Relaxed crystal structures

ZrMo2O8 (Pmn21), relaxed in r2SCANh:
{"group": "Pmn2_1", "cell": {"a": 5.894, "b": 7.325, "c": 9.17}, "sites": [["Zr", "2a", 0, 0.2392, 0], ["Mo", "2a", 0, 0.0774, 0.4009], ["Mo", "2a", 0, 0.5461, 0.676], ["O", "2a", 0, 0.1265, 0.2119], ["O", "2a", 0, 0.2743, 0.4987], ["O", "2a", 0, 0.35, 0.795], ["O", "2a", 0, 0.7237, 0.7923], ["O", "4b", 0.2429, 0.9449, 0.4466], ["O", "4b", 0.2459, 0.4198, 0.0726]]}

Nb2MoO8 (P1), relaxed in r2SCANh:
{"group": "P1", "cell": {"a": 3.845, "b": 3.974, "c": 10.234, "alpha": 89.58, "beta": 79.17, "gamma": 89.84}, "sites": [["Nb", "1a", 0, 0, 0], ["Nb", "1a", 0.3686, 0.1344, 0.2625], ["Mo", "1a", 0.277, 0.1556, 0.6317], ["O", "1a", 0.1053, 0.0666, 0.8134], ["O", "1a", 0.2383, 0.5835, 0.6316], ["O", "1a", 0.2871, 0.075, 0.4494], ["O", "1a", 0.3682, 0.5791, 0.2604], ["O", "1a", 0.4761, 0.0615, 0.0486], ["O", "1a", 0.7217, 0.0961, 0.6315], ["O", "1a", 0.8936, 0.0733, 0.2135], ["O", "1a", 0.9984, 0.5557, 0.0014]]}

WMo2O8 (P-3m1), relaxed in r2SCANh:
{"group": "P-3m1", "cell": {"a": 5.619, "c": 6.266}, "sites": [["W", "1a", 0, 0, 0], ["Mo", "2d", "1/3", "2/3", 0.2889], ["O", "2d", "1/3", "2/3", 0.5604], ["O", "6i", 0.1623, 0.8377, 0.1755]]}

HfMo2O8 (C2/c), relaxed in r2SCANh:
{"group": "C2/c", "cell": {"a": 11.411, "b": 7.88, "c": 7.424, "beta": 122.21}, "sites": [["Hf", "4e", 0, 0.0191, 0.25], ["Mo", "8f", 0.2174, 0.2781, 0.7577], ["O", "8f", 0.0933, 0.1128, 0.5802], ["O", "8f", 0.1326, 0.4616, 0.6648], ["O", "8f", 0.1456, 0.2032, 0.2869], ["O", "8f", 0.1538, 0.1639, 0.9383]]}

Rb2Mo(O2)4 (P21/c), relaxed in r2SCANh:
{"group": "P2_1/c", "cell": {"a": 6.912, "b": 8.616, "c": 13.251, "beta": 116.46}, "sites": [["Rb", "4e", 0.0102, 0.0237, 0.2683], ["Rb", "4e", 0.3436, 0.191, 0.0896], ["Mo", "4e", 0.3188, 0.7226, 0.0859], ["O", "4e", 0.0771, 0.6971, 0.6092], ["O", "4e", 0.1481, 0.7373, 0.922], ["O", "4e", 0.2101, 0.5124, 0.0838], ["O", "4e", 0.2777, 0.6243, 0.4688], ["O", "4e", 0.28, 0.6213, 0.6817], ["O", "4e", 0.3617, 0.5606, 0.1961], ["O", "4e", 0.3703, 0.2323, 0.8406], ["O", "4e", 0.4267, 0.1456, 0.4246]]}

Rb2MoO4 (C2/m), relaxed in r2SCANh:
{"group": "C2/m", "cell": {"a": 12.83, "b": 6.227, "c": 7.838, "beta": 115.64}, "sites": [["Mo", "4i", 0.1742, 0, 0.2221], ["Rb", "4i", 0.5115, 0, 0.2378], ["Rb", "4i", 0.844, 0, 0.2548], ["O", "4i", 0.324, 0, 0.3724], ["O", "4i", 0.0906, 0, 0.3514], ["O", "8j", 0.1424, 0.2311, 0.0788]]}

Cs2W(O2)4 (P21/c), relaxed in r2SCANh:
{"group": "P2_1/c", "cell": {"a": 7.135, "b": 8.993, "c": 13.951, "beta": 116.85}, "sites": [["Cs", "4e", 0.0132, 0.0219, 0.2682], ["Cs", "4e", 0.3442, 0.1898, 0.0915], ["W", "4e", 0.3172, 0.7197, 0.0849], ["O", "4e", 0.087, 0.7022, 0.6114], ["O", "4e", 0.1448, 0.7366, 0.9296], ["O", "4e", 0.2088, 0.5193, 0.0783], ["O", "4e", 0.2695, 0.6282, 0.4747], ["O", "4e", 0.2915, 0.6348, 0.6817], ["O", "4e", 0.3623, 0.5589, 0.188], ["O", "4e", 0.3816, 0.2368, 0.8472], ["O", "4e", 0.4393, 0.1474, 0.4303]]}

K2W(O2)4 (R-3c), relaxed in r2SCANh:
{"group": "R-3c", "cell": {"a": 11.575, "c": 25.42}, "sites": [["K", "6b", 0, 0, 0], ["K", "12c", 0, 0, 0.1667], ["K", "18e", 0.353, 0, 0.25], ["W", "18e", 0.6815, 0, 0.25], ["O", "36f", 0.0181, 0.1826, 0.4067], ["O", "36f", 0.0328, 0.2515, 0.8154], ["O", "36f", 0.057, 0.2349, 0.0459], ["O", "36f", 0.0875, 0.5138, 0.3761]]}

Rb2W(O2)4 (R-3c), relaxed in r2SCANh:
{"group": "R-3c", "cell": {"a": 11.987, "c": 26.064}, "sites": [["Rb", "6b", 0, 0, 0], ["Rb", "12c", 0, 0, 0.1658], ["Rb", "18e", 0.3484, 0, 0.25], ["W", "18e", 0.68, 0, 0.25], ["O", "36f", 0.0163, 0.1858, 0.4099], ["O", "36f", 0.0403, 0.2589, 0.8128], ["O", "36f", 0.0579, 0.2426, 0.0449], ["O", "36f", 0.0857, 0.5039, 0.3752]]}
